Relaxed surfaces of Rb3Pd9Ge4Si2 (Imma)

Miller indices refer to the conventional cell with roughly a = 32.1 Å, b = 7.0 Å, c = 6.1 Å. A slab's termination, or an adsorbate's site, needn't be the most stable one. Unless it was free, the lattice is the bulk crystal's, which may come from another functional.

A (921) slab (40 Ge, 90 Pd, 30 Rb and 20 Si atoms), relaxed in r2SCAN with the first 42 atoms held:
180
Lattice="14.0043 0 0 2.6477 21.1569 0 0 0 27.114" pbc="T T F"
Pd 9.904 4.9 12.189
Pd 10.787 11.92 12.18
Pd 11.681 19.023 12.214
Pd 3.218 4.546 12.609
Pd 4.088 11.581 12.583
Pd 4.983 18.683 12.617
Pd 14.278 3.924 13.347
Si 5.527 4.92 13.343
Pd 15.172 10.949 13.333
Pd 4.374 7.131 13.437
Pd 11.376 7.131 13.437
Ge 10.757 9.699 13.429
Ge 6.39 12.02 13.399
Pd 16.043 18.043 13.378
Rb 7.113 0.265 13.503
Si 9.901 2.783 13.524
Rb 7.996 7.32 13.505
Rb 8.879 14.371 13.503
Ge 11.646 16.825 13.486
Ge 7.266 19.141 13.461
Rb 13.874 0.175 13.609
Si 11.969 4.712 13.59
Rb 14.756 7.23 13.611
Ge 12.871 11.827 13.628
Pd 5.256 14.326 13.557
Pd 12.259 14.326 13.557
Rb 15.638 14.281 13.611
Pd 3.491 0.364 13.677
Pd 10.494 0.364 13.677
Ge 3.247 9.511 13.653
Pd 8.474 10.609 13.736
Ge 4.123 16.631 13.715
Ge 13.76 18.953 13.685
Si 2.339 2.575 13.771
Pd 7.592 3.571 13.767
Pd 9.345 17.703 13.781
Pd 4.647 2.948 14.505
Pd 5.53 9.968 14.497
Pd 6.425 17.071 14.531
Pd 11.966 2.595 14.925
Pd 12.836 9.629 14.9
Pd 13.731 16.732 14.934
Rb 4.262 11.419 7.845
Rb 10.219 4.327 7.923
Rb 3.493 4.47 7.917
Rb 5.123 18.589 7.893
Rb 10.939 11.298 7.979
Rb 11.914 18.461 7.986
Pd 14.481 15.471 8.138
Pd 12.768 1.467 8.174
Pd 13.706 8.375 8.197
Ge 7.108 13.513 8.735
Ge 2.795 15.948 8.666
Ge 1.063 1.97 8.761
Si 1.932 8.813 8.774
Ge 13.763 13.27 8.821
Ge 9.42 15.831 8.84
Ge 7.981 20.667 8.781
Ge 7.72 1.849 8.932
Pd 10.712 7.703 8.943
Si 8.342 8.582 8.944
Pd 11.724 14.829 8.915
Ge 14.677 20.436 8.87
Pd 9.989 0.802 9.003
Si 6.367 6.732 8.954
Si 12.819 6.433 9.135
Pd 15.051 11.025 9.117
Pd 4.826 14.512 9.148
Pd 3.052 0.492 9.208
Pd 14.108 4.24 9.245
Pd 3.983 7.485 9.244
Pd 7.888 10.94 9.216
Pd 8.832 18.225 9.231
Pd 15.889 18.222 9.156
Pd 7.103 4.241 9.332
Pd 1.982 13.865 9.841
Pd 2.896 21.015 9.901
Pd 1.135 6.814 9.959
Pd 9.234 13.639 10.21
Pd 10.132 20.79 10.229
Pd 8.436 6.53 10.374
Pd 6.349 12.925 11.003
Rb 5.014 2.253 11.067
Rb 12.246 2.306 11.128
Pd 5.486 5.904 11.059
Si 10.745 6.864 11.084
Pd 9.505 9.2 11.07
Rb 13.069 9.413 11.078
Ge 11.557 14.003 11.134
Rb 6.754 16.355 11.065
Pd 10.429 16.411 11.099
Rb 13.984 16.44 11.096
Pd 7.235 20.04 11.051
Si 1.204 4.729 11.239
Pd 2.506 9.119 11.159
Rb 5.836 9.32 11.154
Ge 2.061 11.72 11.168
Pd 3.384 16.31 11.162
Ge 2.943 18.832 11.207
Ge 12.448 21.114 11.218
Pd 8.686 2.408 11.253
Si 3.193 6.67 11.307
Ge 4.068 13.81 11.327
Pd 1.689 2.308 11.367
Ge 8.492 11.57 11.429
Pd 13.708 12.667 11.397
Pd 14.587 19.765 11.433
Ge 4.968 20.917 11.392
Pd 12.857 5.569 11.476
Ge 9.368 18.702 11.488
Si 7.568 4.581 11.567
Si 14.301 2.914 15.547
Pd 9.013 1.926 15.638
Ge 15.15 9.949 15.626
Pd 6.176 5.187 15.747
Ge 5.545 7.735 15.722
Pd 9.93 8.887 15.681
Pd 10.809 15.985 15.717
Ge 16.025 17.082 15.685
Si 4.672 0.824 15.807
Ge 6.445 14.842 15.787
Si 6.662 2.766 15.875
Pd 13.184 5.087 15.861
Ge 12.07 7.538 15.896
Ge 7.57 9.82 15.907
Ge 8.452 16.932 15.946
Si 11.125 0.631 16.03
Rb 2.851 5.242 16.047
Rb 9.624 5.189 15.986
Rb 10.533 12.212 16.018
Pd 14.088 12.241 16.015
Rb 3.759 12.296 16.049
Pd 7.129 12.342 15.952
Ge 12.96 14.649 15.98
Rb 11.449 19.238 16.036
Rb 4.677 19.331 15.96
Pd 8.007 19.533 15.955
Pd 15.012 19.451 16.044
Pd 2.379 1.59 16.055
Pd 3.278 8.612 16.062
Pd 4.164 15.727 16.111
Pd 13.434 0.965 16.74
Pd 14.385 7.862 16.885
Pd 15.284 15.012 16.903
Pd 6.73 0.681 17.155
Pd 7.617 7.637 17.213
Pd 8.531 14.787 17.273
Pd 0.762 3.253 17.782
Pd 3.882 0.01 17.87
Pd 7.762 3.255 17.869
Pd 4.813 7.003 17.906
Pd 1.681 10.427 17.883
Pd 2.625 17.712 17.898
Si 9.051 1.061 17.979
Pd 8.628 10.43 17.958
Pd 5.687 14.14 17.966
Pd 9.466 17.627 17.997
Pd 11.881 6.693 18.111
Si 1.498 0.763 18.16
Ge 14.15 5.646 18.182
Ge 9.84 8.216 18.244
Pd 12.794 13.823 18.199
Si 16.175 20.07 18.17
Pd 13.805 20.949 18.171
Ge 2.532 7.985 18.333
Ge 15.097 12.821 18.274
Ge 10.755 15.382 18.293
Si 8.581 19.839 18.34
Ge 6.803 5.525 18.353
Ge 7.718 12.703 18.448
Ge 3.405 15.139 18.379
Pd 9.102 6.028 18.94
Pd 10.811 20.277 18.917
Pd 10.036 13.181 18.976
Rb 12.603 10.191 19.128
Rb 13.578 17.353 19.135
Rb 4.372 3.025 19.197
Rb 11.651 3.168 19.191
Rb 5.39 10.063 19.221
Rb 6.251 17.232 19.269

A (011) slab (24 Ge, 54 Pd, 18 Rb and 12 Si atoms), relaxed in r2SCAN with the first 36 atoms held:
108
Lattice="9.2575 0 0 -4.6287 16.1802 0 0 0 28.7458" pbc="T T F"
Pd 0.653 0 12.532
Pd 5.282 5.58 12.532
Pd 0.653 10.601 12.532
Si 6.814 7.331 13.434
Si 2.185 8.849 13.434
Ge 2.17 1.865 13.451
Ge 6.794 3.621 13.457
Ge 2.165 12.559 13.457
Ge -2.458 14.315 13.451
Rb 6.51 0 13.784
Rb 1.882 5.392 13.784
Rb -2.747 10.788 13.784
Pd -0.116 2.727 13.883
Pd 4.522 2.727 13.872
Pd -0.102 8.09 13.886
Pd 4.527 8.09 13.886
Pd -0.107 13.453 13.872
Pd 4.513 13.453 13.883
Pd 3.294 0 14.824
Pd -1.335 5.58 14.824
Pd 3.294 10.601 14.824
Pd 2.065 2.727 15.775
Pd 6.703 2.727 15.765
Pd 2.06 8.09 15.762
Pd 6.689 8.09 15.762
Pd -2.563 13.453 15.775
Pd 2.074 13.453 15.765
Rb 0.077 0 15.863
Rb 4.706 5.392 15.864
Rb 0.077 10.788 15.864
Ge 4.417 1.865 16.196
Ge -0.207 3.621 16.191
Si -0.226 7.331 16.213
Si 4.402 8.849 16.213
Ge 4.422 12.559 16.191
Ge -0.212 14.315 16.196
Rb 5.491 5.438 8.03
Rb 0.863 10.742 8.03
Rb 0.965 0 8.111
Pd 4.928 0 8.23
Pd 0.39 5.53 8.242
Pd 5.018 10.651 8.242
Ge 6.091 1.975 8.825
Ge 1.473 3.488 8.824
Ge -3.156 12.692 8.824
Ge 1.462 14.205 8.825
Si 1.503 7.348 8.996
Si 6.131 8.832 8.996
Pd 8.418 2.664 9.32
Pd 3.77 2.763 9.343
Pd -0.858 13.417 9.343
Pd 3.789 13.516 9.32
Pd -0.847 8.098 9.435
Pd 3.782 8.082 9.435
Pd 7.227 0 10.271
Pd 2.699 5.567 10.444
Pd -1.93 10.613 10.444
Rb 3.86 0 11.179
Pd 1.386 2.706 11.176
Pd 6.02 2.719 11.191
Rb -0.79 5.356 11.161
Rb 3.838 10.824 11.161
Pd -3.243 13.474 11.176
Pd 1.391 13.461 11.191
Pd 1.355 8.094 11.256
Pd 5.983 8.086 11.256
Ge 8.387 1.809 11.596
Ge 3.778 3.622 11.611
Ge -0.851 12.558 11.611
Ge 3.758 14.371 11.596
Si 3.73 7.335 11.681
Si -0.899 8.845 11.681
Pd 5.872 0 17.138
Pd 1.356 5.59 17.168
Pd 5.985 10.59 17.168
Ge 7.442 1.778 18.021
Ge 2.794 3.639 17.995
Si 2.888 7.317 17.95
Si -1.741 8.863 17.95
Ge -1.834 12.541 17.995
Ge 2.814 14.402 18.021
Pd 0.572 2.644 18.433
Pd 5.213 2.768 18.449
Pd 5.261 8.034 18.36
Pd 0.633 8.146 18.36
Pd 0.585 13.412 18.449
Pd 5.2 13.536 18.433
Rb 2.854 0 18.76
Rb 7.59 5.35 18.817
Rb 2.961 10.83 18.817
Pd 4.014 5.516 19.29
Pd -0.614 10.664 19.29
Pd 8.696 0 19.479
Pd 2.752 7.951 20.2
Pd -1.877 8.229 20.2
Pd 7.364 2.51 20.322
Pd 2.753 2.929 20.289
Pd -1.876 13.251 20.289
Pd 2.735 13.67 20.322
Si 5.109 7.294 20.605
Si 0.48 8.886 20.605
Ge 0.514 1.926 20.788
Ge 5.121 3.575 20.767
Ge 0.492 12.606 20.767
Ge 5.142 14.254 20.788
Rb 5.596 0 21.619
Rb 1.202 5.456 21.769
Rb 5.831 10.724 21.769

A (301) slab (16 Ge, 36 Pd, 12 Rb and 8 Si atoms), relaxed in r2SCAN:
72
Lattice="6.9924 0 0 -3.4962 18.5638 0 0 0 26.4758" pbc="T T F"
Rb 1.746 6.15 7.77
Rb -1.63 12.405 7.805
Rb 1.711 18.316 7.956
Pd -0.093 9.294 8.107
Pd 3.648 9.299 8.113
Pd 3.441 15.272 8.432
Ge 1.774 9.556 9.587
Ge 1.707 2.527 9.705
Ge 5.278 8.997 9.805
Ge 5.262 3.269 9.876
Si 1.766 14.852 10.036
Si -1.812 15.678 9.957
Pd 3.171 4.416 10.487
Pd 0.323 4.459 10.529
Pd 0.317 7.637 10.505
Pd 3.245 7.623 10.477
Pd 6.663 1.335 10.626
Pd 3.78 1.401 10.583
Pd -0.218 10.94 10.639
Pd 3.765 10.926 10.643
Pd 0.249 16.675 10.578
Pd -0.323 13.854 10.676
Pd 3.842 13.79 10.791
Pd 3.146 16.775 10.76
Ge 5.279 6.037 11.045
Si 1.758 12.381 11.181
Ge -1.758 18.415 11.204
Ge 1.787 6.063 11.735
Ge 1.654 18.376 11.893
Si -1.722 12.272 11.956
Rb 1.781 9.27 13.047
Pd 3.88 6.043 13.138
Rb 5.237 9.011 13.13
Rb 1.743 2.887 13.198
Pd -0.302 6.07 13.171
Pd 0.36 12.259 13.231
Pd 3.136 12.253 13.244
Rb 5.249 3.061 13.278
Rb -1.741 15.501 13.346
Pd -3.195 18.442 13.305
Pd -0.384 18.469 13.337
Rb 1.715 15.242 13.429
Si -1.774 12.24 14.52
Ge 1.842 6.136 14.582
Ge 1.709 18.449 14.74
Ge 5.255 6.097 15.272
Si 1.739 12.131 15.295
Ge -1.783 18.475 15.431
Pd 0.35 7.737 15.715
Pd -0.346 10.722 15.685
Pd 0.329 4.613 15.849
Pd 3.819 10.658 15.8
Pd -0.269 13.586 15.833
Pd 3.714 13.572 15.837
Pd 6.67 1.489 15.946
Pd 3.213 4.548 15.893
Pd 3.247 7.837 15.898
Pd 3.822 1.532 15.989
Pd 0.251 16.888 15.999
Pd 3.179 16.875 15.971
Si 1.73 9.66 16.44
Si 5.308 8.834 16.518
Ge 1.731 2.679 16.6
Ge -1.782 15.515 16.671
Ge 5.286 3.422 16.77
Ge 1.723 14.955 16.888
Pd 0.056 9.24 18.044
Pd -0.152 15.213 18.362
Pd 3.589 15.218 18.369
Rb 1.786 6.196 18.52
Rb -1.866 12.107 18.671
Rb 1.75 18.362 18.705

A (100) slab (8 Ge, 18 Pd, 6 Rb and 4 Si atoms), relaxed in r2SCAN with the first 16 atoms held:
36
Lattice="6.0669 0 0 0 6.9924 0 0 0 32.0802" pbc="T T F"
Pd 0 0 13.159
Pd 0 3.496 13.159
Rb 2.894 1.748 13.347
Rb 3.173 5.244 13.347
Ge 5.774 1.748 15.117
Ge 0.293 5.244 15.117
Pd 1.51 0.304 16.012
Pd 1.51 3.192 16.012
Pd 4.557 3.8 16.012
Pd 4.557 6.688 16.012
Ge 3.334 1.748 16.873
Ge 2.733 5.244 16.873
Pd 3.033 0 18.738
Rb 0.14 1.748 18.738
Pd 3.033 3.496 18.738
Rb 5.927 5.244 18.738
Rb 5.915 5.244 7.699
Pd 2.999 0.037 8.398
Pd 2.999 3.459 8.398
Si 2.707 5.244 9.887
Si 3.406 1.748 9.95
Pd 1.465 0.337 10.69
Pd 1.465 3.16 10.69
Pd 4.591 3.839 10.694
Pd 4.591 6.649 10.694
Si 5.701 1.748 11.369
Si 0.365 5.244 11.4
Ge 2.683 5.244 20.614
Ge 3.346 1.748 20.65
Pd 4.568 3.843 21.42
Pd 4.568 6.646 21.42
Pd 1.492 0.344 21.463
Pd 1.492 3.153 21.463
Ge 5.655 1.748 22.234
Ge 0.373 5.244 22.31
Rb 3.289 5.244 24.19

A (011) slab (24 Ge, 54 Pd, 18 Rb and 12 Si atoms), relaxed in r2SCAN with the first 39 atoms held:
108
Lattice="9.2575 0 0 -4.6287 16.1802 0 0 0 29.6474" pbc="T T F"
Pd 0.653 0 12.532
Pd 5.282 5.58 12.532
Pd 0.653 10.601 12.532
Si 6.814 7.331 13.434
Si 2.185 8.849 13.434
Ge 2.17 1.865 13.451
Ge 6.794 3.621 13.457
Ge 2.165 12.559 13.457
Ge -2.458 14.315 13.451
Rb 6.51 0 13.784
Rb 1.882 5.392 13.784
Rb -2.747 10.788 13.784
Pd -0.116 2.727 13.883
Pd 4.522 2.727 13.872
Pd -0.102 8.09 13.886
Pd 4.527 8.09 13.886
Pd -0.107 13.453 13.872
Pd 4.513 13.453 13.883
Pd 3.294 0 14.824
Pd -1.335 5.58 14.824
Pd 3.294 10.601 14.824
Pd 2.065 2.727 15.775
Pd 6.703 2.727 15.765
Pd 2.06 8.09 15.762
Pd 6.689 8.09 15.762
Pd -2.563 13.453 15.775
Pd 2.074 13.453 15.765
Rb 0.077 0 15.863
Rb 4.706 5.392 15.864
Rb 0.077 10.788 15.864
Ge 4.417 1.865 16.196
Ge -0.207 3.621 16.191
Si -0.226 7.331 16.213
Si 4.402 8.849 16.213
Ge 4.422 12.559 16.191
Ge -0.212 14.315 16.196
Pd 5.934 0 17.115
Pd 1.306 5.58 17.115
Pd 5.934 10.601 17.115
Rb 5.037 5.453 7.71
Rb 1.055 0.004 8.146
Rb 0.971 10.759 8.103
Pd 4.926 0.054 8.226
Pd 5.016 10.631 8.238
Ge 6.118 2.014 8.812
Ge -3.179 12.684 8.828
Ge 1.437 14.244 8.832
Ge 1.463 3.58 8.885
Si 1.458 7.294 9.036
Si 6.134 8.812 8.992
Pd 8.484 2.555 9.33
Pd 3.789 2.812 9.348
Pd -0.87 13.407 9.347
Pd 3.772 13.534 9.321
Pd 3.779 8.03 9.436
Pd -0.796 8.198 9.452
Pd 2.563 5.521 10.339
Pd 2.611 16.176 10.281
Pd -1.955 10.632 10.455
Rb -1.06 5.357 10.761
Rb 3.863 0.008 11.178
Pd 6.022 2.684 11.196
Pd 1.378 2.761 11.207
Rb 3.839 10.812 11.161
Pd -3.25 13.469 11.177
Pd 1.387 13.464 11.187
Pd 1.34 8.047 11.287
Pd 5.974 8.098 11.257
Ge 8.393 1.808 11.626
Ge 3.795 3.648 11.618
Ge -0.853 12.563 11.618
Ge 3.755 14.363 11.605
Si 3.723 7.291 11.67
Si -0.909 8.858 11.704
Si 2.869 7.331 17.94
Ge 7.459 1.797 18.038
Ge 2.81 3.627 18
Si -1.761 8.884 17.973
Ge -1.831 12.517 17.996
Ge 2.827 14.392 18.017
Pd 0.586 2.67 18.445
Pd 0.622 8.138 18.361
Pd 5.245 8.081 18.39
Pd 0.593 13.4 18.436
Pd 5.214 13.538 18.427
Pd 5.21 2.725 18.473
Rb 7.377 5.36 18.489
Rb -1.723 16.162 18.789
Rb 3.031 10.841 18.905
Pd 3.91 5.552 19.189
Pd -0.594 10.655 19.311
Pd 8.709 0.003 19.465
Pd 2.757 7.981 20.196
Pd -1.814 8.149 20.209
Pd 7.452 2.604 20.321
Pd 2.801 2.884 20.287
Pd -1.882 13.236 20.287
Pd 2.728 13.691 20.323
Si 0.507 8.887 20.612
Si 5.085 7.361 20.652
Ge 0.569 1.89 20.785
Ge 5.148 3.507 20.821
Ge 0.488 12.626 20.765
Ge 5.139 14.24 20.784
Pd 6.214 5.557 21.423
Rb 0.921 5.429 21.524
Rb 5.748 0.036 21.704
Rb 6.103 10.677 21.933

A (211) slab (24 Ge, 54 Pd, 18 Rb and 12 Si atoms), relaxed in r2SCAN with the first 43 atoms held:
108
Lattice="9.2575 0 0 -0.6528 16.8166 0 0 0 29.658" pbc="T T F"
Ge 3.111 2.045 12.249
Rb 5.205 11.288 12.359
Ge 0.86 13.081 12.527
Pd 4.629 0 12.624
Ge 7.745 3.736 12.722
Rb 3.4 5.529 12.89
Ge 5.493 14.772 13
Pd 3.207 13.825 13.18
Pd 7.845 13.828 13.171
Pd 1.988 10.824 13.309
Pd 0.755 8.153 13.527
Pd 5.383 8.153 13.527
Si 7.725 7.299 13.755
Rb 0.576 16.476 13.829
Ge 6.146 1.544 14.017
Pd 0 5.369 14.145
Si 3.097 8.76 14.168
Rb 8.029 10.721 14.361
Ge 1.513 3.232 14.5
Pd 3.86 2.256 14.667
Pd 8.498 2.259 14.657
Pd 6.617 16.192 14.829
Pd 0.769 13.312 14.992
Pd 5.389 13.309 15.001
Ge 3.116 12.336 15.158
Rb 5.858 4.847 15.297
Si 1.532 6.808 15.49
Pd 4.629 10.199 15.513
Ge 7.74 14.024 15.642
Rb 3.4 15.909 15.829
Si 6.161 8.268 15.903
Pd 3.874 7.415 16.131
Pd 8.503 7.415 16.131
Pd 2.641 4.744 16.349
Pd 1.422 1.743 16.478
Pd 6.041 1.74 16.488
Ge 8.393 0.796 16.658
Rb 1.229 10.039 16.768
Ge 6.141 11.832 16.936
Pd 0 15.568 17.034
Ge 3.769 2.487 17.131
Rb 8.681 4.28 17.299
Ge 1.517 13.523 17.409
Rb 8.434 12.523 7.18
Ge 4.779 14.4 8.19
Pd 8.904 1.189 8.488
Rb 4.998 1.251 8.518
Ge 0.175 15.947 8.498
Pd 7.092 15.073 8.813
Rb 8.498 6.343 8.852
Pd 2.517 15.207 8.855
Pd 5.986 12.199 9.327
Pd 4.698 9.375 9.428
Pd 0.09 9.457 9.405
Rb 2.49 11.991 9.449
Ge 0.728 2.967 9.621
Si 2.304 8.536 9.558
Si 7.001 10.047 9.657
Pd 4.023 6.677 9.868
Ge 5.331 4.547 10.034
Pd 3.06 3.519 10.306
Pd 7.653 3.561 10.307
Pd 1.953 0.68 10.481
Pd 0.112 14.578 10.576
Pd 4.666 14.631 10.614
Ge 7.091 13.718 10.821
Pd 8.454 11.574 11.023
Si 5.544 7.972 11.114
Ge 2.42 15.353 11.266
Rb 7.87 0.403 11.35
Si 0.891 9.511 11.569
Pd 7.832 8.64 11.726
Pd 3.241 8.654 11.793
Pd 5.361 3.021 12.032
Pd 6.7 5.952 12.033
Pd 0.729 3.021 12.081
Pd 7.197 9.606 17.626
Pd 8.523 12.538 17.634
Pd 3.917 12.598 17.589
Pd 1.385 6.908 17.865
Pd 6.049 6.927 17.932
Si 3.731 6.06 18.092
Ge 2.209 0.2 18.38
Si 8.338 7.583 18.546
Pd 5.411 3.998 18.625
Rb 6.175 15.104 18.583
Ge 6.799 1.881 18.818
Pd -0.033 0.953 19.046
Pd 4.536 0.954 19.053
Pd 6.207 11.935 19.331
Pd 2.768 14.862 19.266
Pd 1.58 12.091 19.364
Ge 8.569 11.015 19.632
Pd 0.597 8.878 19.793
Si 6.88 5.529 19.994
Ge 3.944 12.689 20.043
Si 2.313 7.009 20.107
Rb 2.136 3.554 20.196
Pd -0.069 6.179 20.233
Pd 7.908 3.385 20.329
Pd 4.533 6.106 20.257
Pd 2.111 0.303 20.786
Rb 5.316 9.22 20.772
Pd 6.743 0.628 20.871
Ge 3.837 16.375 21.091
Rb -0.2 14.247 21.265
Ge 9.108 1.138 21.468
Rb 5.413 3.14 22.468

A (211) slab (24 Ge, 54 Pd, 18 Rb and 12 Si atoms), relaxed in r2SCAN with the first 43 atoms held:
108
Lattice="9.2575 0 0 -0.6528 16.8166 0 0 0 29.659" pbc="T T F"
Si 3.75 6.051 12.285
Rb 5.857 15.227 12.359
Ge 2.17 0.296 12.547
Pd 5.282 4.12 12.675
Si 8.378 7.511 12.699
Rb 4.053 9.472 12.891
Ge 6.794 1.983 13.031
Pd 4.522 1.01 13.187
Pd 9.142 1.007 13.197
Pd 2.641 14.944 13.359
Pd 1.413 12.061 13.532
Pd 6.05 12.063 13.522
Ge 8.398 11.087 13.688
Rb 1.882 3.598 13.828
Si 6.814 5.559 14.02
Pd 0.653 8.951 14.043
Ge 3.764 12.775 14.172
Si 2.185 7.02 14.434
Rb 8.682 14.66 14.36
Pd -0.102 6.166 14.661
Pd 4.527 6.166 14.661
Pd 7.922 3.495 14.88
Pd 2.065 0.491 15.018
Pd 6.703 0.494 15.008
Ge 3.764 16.364 15.188
Rb 6.51 8.791 15.298
Ge 2.165 10.583 15.466
Pd 5.282 14.319 15.564
Ge 9.051 1.238 15.661
Rb 4.706 3.031 15.829
Ge 6.799 12.274 15.939
Pd -0.107 11.33 16.11
Pd 4.513 11.328 16.12
Pd 3.294 8.326 16.248
Pd 2.06 5.655 16.466
Pd 6.689 5.655 16.466
Si 9.031 4.802 16.694
Rb 1.881 13.978 16.768
Ge 6.799 15.863 16.956
Pd 1.306 2.871 17.084
Si 4.402 6.262 17.108
Rb 0.077 8.224 17.3
Ge 2.818 0.735 17.44
Rb -0.029 16.579 7.19
Ge 6.05 1.609 8.206
Rb 5.613 5.249 8.441
Ge 1.463 3.147 8.514
Pd 0.372 5.278 8.53
Pd 8.394 2.239 8.814
Rb -0.165 10.252 8.849
Pd 3.795 2.391 8.888
Pd 5.348 13.232 9.327
Pd 0.761 13.419 9.315
Pd 6.614 16.328 9.261
Ge 2.979 12.347 9.35
Ge 7.66 14.094 9.464
Rb 3.199 15.924 9.504
Si 1.418 6.872 9.749
Pd 4.742 10.4 9.805
Si 5.997 8.394 10.148
Pd 8.336 7.427 10.345
Pd 3.721 7.442 10.375
Pd 1.418 1.76 10.582
Pd 5.973 1.841 10.64
Pd 2.649 4.74 10.597
Ge 8.391 0.902 10.849
Pd -0.119 15.618 10.973
Ge 6.224 11.814 11.079
Ge 3.737 2.542 11.296
Rb 8.501 4.326 11.33
Ge 1.534 13.544 11.577
Pd 3.887 12.596 11.71
Pd 8.497 12.554 11.673
Pd 7.345 9.558 11.984
Pd 1.359 6.913 12.121
Pd 5.994 6.908 12.074
Pd -0.066 16.542 17.64
Pd 4.578 16.616 17.618
Pd 7.896 13.734 17.69
Pd 2.037 10.801 17.93
Ge 4.352 9.807 18.038
Pd 6.677 10.784 17.965
Si 2.889 4.264 18.351
Rb 7.564 2.22 18.601
Pd 6.021 7.66 18.589
Ge -0.303 11.578 18.56
Si 7.492 5.722 18.727
Pd 0.646 4.904 18.959
Pd 5.223 4.882 18.958
Pd 4.049 2.168 19.192
Pd 6.871 15.978 19.365
Pd 2.255 16.091 19.366
Ge -0.011 15.016 19.635
Pd 1.244 12.88 19.874
Rb 5.221 13.322 19.892
Ge 5.244 0 20.069
Ge 7.461 9.265 20.103
Rb 2.756 7.487 20.234
Pd 8.575 7.061 20.307
Pd 5.119 9.911 20.299
Pd 0.507 10.087 20.291
Ge 2.862 10.905 20.348
Pd 2.745 4.281 20.692
Pd 7.365 4.519 20.755
Si 5.096 3.558 20.935
Si 0.455 5.001 21.297
Rb 1.236 1.349 21.412
Rb 6.013 6.905 22.521
